Relaxed structures: BaPb2Sc4O9

In BaPb2Sc4O9, every Pb atom was replaced by Ca or Sr. Each began in the structure of BaPb2Sc4O9, and the atoms and the lattice relaxed within its symmetry.

BaPb2Sc4O9 (R-3m), relaxed in r2SCAN (VASP):
{"group": "R-3m", "cell": {"a": 5.777, "c": 23.57}, "sites": [["Ba", "3a", 0, 0, 0], ["O", "9e", 0, 0.5, 0], ["O", "18h", 0.0091, 0.5045, 0.4424], ["Pb", "6c", 0, 0, 0.4139], ["Sc", "6c", 0, 0, 0.1565], ["Sc", "6c", 0, 0, 0.2792]]}

BaPb2Sc4O9 (R-3m), relaxed in mBEEF (VASP):
{"group": "R-3m", "cell": {"a": 5.807, "c": 23.723}, "sites": [["Ba", "3a", 0, 0, 0], ["O", "9e", 0, 0.5, 0], ["O", "18h", 0.0104, 0.5052, 0.4427], ["Pb", "6c", 0, 0, 0.4127], ["Sc", "6c", 0, 0, 0.1572], ["Sc", "6c", 0, 0, 0.279]]}

BaCa2Sc4O9 (R-3m), unstable to distortion according to a learned potential, relaxed in PBEsol (VASP):
{"group": "R-3m", "cell": {"a": 5.666, "c": 23.587}, "sites": [["Ba", "3a", 0, 0, 0], ["Ca", "6c", 0, 0, 0.4068], ["O", "9e", 0, 0.5, 0], ["O", "18h", 0.0078, 0.5039, 0.4425], ["Sc", "6c", 0, 0, 0.1575], ["Sc", "6c", 0, 0, 0.2794]]}

BaCa2Sc4O9 (R-3m), unstable to distortion according to a learned potential, relaxed in mBEEF (VASP):
{"group": "R-3m", "cell": {"a": 5.728, "c": 23.883}, "sites": [["Ba", "3a", 0, 0, 0], ["Ca", "6c", 0, 0, 0.4073], ["O", "9e", 0, 0.5, 0], ["O", "18h", 0.0092, 0.5046, 0.4428], ["Sc", "6c", 0, 0, 0.1581], ["Sc", "6c", 0, 0, 0.2796]]}

BaSr2Sc4O9 (R-3m), unstable to distortion according to a learned potential, relaxed in r2SCAN (VASP):
{"group": "R-3m", "cell": {"a": 5.736, "c": 23.805}, "sites": [["Ba", "3a", 0, 0, 0], ["O", "9e", 0, 0.5, 0], ["O", "18h", 0.0092, 0.5046, 0.4431], ["Sc", "6c", 0, 0, 0.1578], ["Sc", "6c", 0, 0, 0.2813], ["Sr", "6c", 0, 0, 0.4149]]}

BaSr2Sc4O9 (R-3m), unstable to distortion according to a learned potential, relaxed in PBEsol (VASP):
{"group": "R-3m", "cell": {"a": 5.696, "c": 23.667}, "sites": [["Ba", "3a", 0, 0, 0], ["O", "9e", 0, 0.5, 0], ["O", "18h", 0.0088, 0.5044, 0.443], ["Sc", "6c", 0, 0, 0.1579], ["Sc", "6c", 0, 0, 0.2812], ["Sr", "6c", 0, 0, 0.4148]]}

BaSr2Sc4O9 (R-3m), unstable to distortion according to a learned potential, relaxed in mBEEF (VASP):
{"group": "R-3m", "cell": {"a": 5.766, "c": 23.939}, "sites": [["Ba", "3a", 0, 0, 0], ["O", "9e", 0, 0.5, 0], ["O", "18h", 0.0102, 0.5051, 0.4432], ["Sc", "6c", 0, 0, 0.1583], ["Sc", "6c", 0, 0, 0.2809], ["Sr", "6c", 0, 0, 0.414]]}
